Relaxed surfaces of SbPS4 (P-1)

Miller indices refer to the conventional cell with roughly a = 6.3 Å, b = 13.1 Å, c = 22.5 Å, alpha = 90.1°, beta = 90.1°, gamma = 91.8°. A slab's termination, or an adsorbate's site, needn't be the most stable one. Unless it was free, the lattice is the bulk crystal's, which may come from another functional.

A (001) slab (12 P, 48 S and 12 Sb atoms), relaxed in r2SCAN+rVV10:
72
Lattice="6.3224 0 0 -0.7696 12.9915 0 0 0 36.6577" pbc="T T F"
S 0.825 2.58 7.142
S 4.199 3.997 7.4
P 5.453 2.666 8.3
S 4.485 0.835 8.375
S 1.335 5.803 8.427
Sb 2.23 3.529 9.042
S 4.015 7.714 9.307
S 0.26 12.037 9.42
P 2.314 6.775 9.972
S 5.944 3.135 10.221
S 3.213 11.108 10.516
Sb 5.389 0.234 10.649
S 1.063 8.222 10.685
P 1.515 12.15 11.024
Sb 5.408 6.568 11.109
S 2.801 5.347 11.341
S 2.77 1.055 11.591
S 0.544 11.288 12.638
S 4.507 8.257 12.749
S 5.949 5.498 13.832
S 5.915 1.157 14.071
Sb 1.439 12.944 14.307
P 5.465 7.402 14.377
S 3.394 11.269 14.75
Sb 2.24 6.303 14.769
S 0.848 8.428 14.89
S 2.772 3.399 15.174
P 4.655 12.717 15.44
S 4.211 7.522 15.982
S 0.036 11.758 16.073
Sb 5.377 2.977 16.36
S 4.47 0.718 16.989
S 1.344 5.707 17.044
P 2.286 3.862 17.098
S 1.027 2.527 17.993
S 3.971 3.911 18.274
S 1.524 9.15 18.384
S 4.468 10.534 18.665
S 4.151 7.355 19.614
P 3.209 9.2 19.559
S 1.025 12.344 19.668
Sb 0.118 10.084 20.297
S 5.459 1.303 20.585
S 1.284 5.539 20.675
P 0.84 0.344 21.218
S 2.723 9.663 21.483
S 4.647 4.633 21.768
S 2.101 1.792 21.908
Sb 3.255 6.758 21.889
P 0.03 5.659 22.281
Sb 4.056 0.117 22.35
S -0.42 11.904 22.587
S 5.868 7.564 22.826
S 0.988 4.804 23.909
S 4.951 1.774 24.019
S 2.725 12.006 25.066
S 2.694 7.715 25.317
Sb 0.087 6.493 25.548
P 3.98 0.911 25.633
S 4.432 4.839 25.973
Sb 0.106 12.827 26.009
S 2.282 1.953 26.142
S -0.449 9.926 26.437
P 3.181 6.286 26.686
S 5.235 1.024 27.238
S 1.48 5.347 27.35
Sb 3.265 9.532 27.616
S 4.16 7.258 28.231
S 1.01 12.227 28.283
P 0.042 10.396 28.358
S 1.296 9.064 29.257
S 4.67 10.481 29.516

A (010) slab (12 P, 48 S and 12 Sb atoms), relaxed in r2SCAN+rVV10:
72
Lattice="6.3224 0 0 0.0289 22.477 0 0 0 31.0893" pbc="T T F"
S 2.941 7.799 7.155
S 3.149 3.611 7.348
S 0.276 5.671 7.34
S 6.094 2.24 7.819
S 6.318 8.895 8.103
P 1.248 7.288 8.198
P 4.402 2.885 8.784
Sb 1.18 4.008 9.003
Sb 4.348 7.661 9.277
S 3.429 1.33 9.75
S 3.446 9.933 9.885
S 1.739 6.716 10.092
S 4.892 4.234 10.231
S 6.285 0.282 11.555
P 4.408 9.993 11.718
S 6.097 11.158 11.656
Sb 4.328 1.928 12.024
S 4.897 8.068 12.175
S 1.709 3.1 12.439
Sb 1.176 9.245 12.599
S 2.918 0.011 12.937
P 1.222 1.173 12.888
S 3.152 10.882 13.058
S 4.275 19.053 13.626
S 4.073 14.818 13.803
S 0.605 16.907 13.801
S 1.116 13.489 14.266
S 1.717 6.943 14.405
S 4.89 4.462 14.529
S 0.899 20.129 14.569
S 0.27 1.234 14.729
P 5.965 18.525 14.665
S 0.278 9.862 14.866
P 2.813 14.116 15.245
Sb 1.168 3.507 15.334
Sb 6.029 15.242 15.461
Sb 4.336 7.175 15.628
P 1.23 8.301 15.844
Sb 2.875 18.91 15.756
S 3.764 12.554 16.223
P 4.4 3.891 16.424
S 3.772 21.182 16.36
S 3.144 2.287 16.521
S 5.475 17.955 16.56
S 2.326 15.474 16.684
S 2.926 8.928 16.823
S 3.437 5.51 17.288
S 6.292 7.598 17.286
S 6.09 3.364 17.463
S 0.89 11.535 18.032
P 2.821 21.244 18.201
S 1.125 22.405 18.152
Sb 2.867 13.172 18.49
S 2.333 19.316 18.651
S 5.468 14.348 18.914
Sb 6.036 20.489 19.065
S 4.267 11.259 19.433
P 5.957 12.423 19.371
S 4.08 22.135 19.535
S 5.473 18.182 20.858
S 2.304 15.701 20.997
S 0.596 12.484 21.205
S 0.613 21.086 21.34
Sb 6.017 14.756 21.812
Sb 2.863 18.408 22.086
P 5.963 19.531 22.306
P 2.795 15.128 22.892
S 4.047 13.522 22.986
S 4.27 20.177 23.27
S 3.766 16.746 23.75
S 0.894 18.805 23.742
S 1.102 14.617 23.934
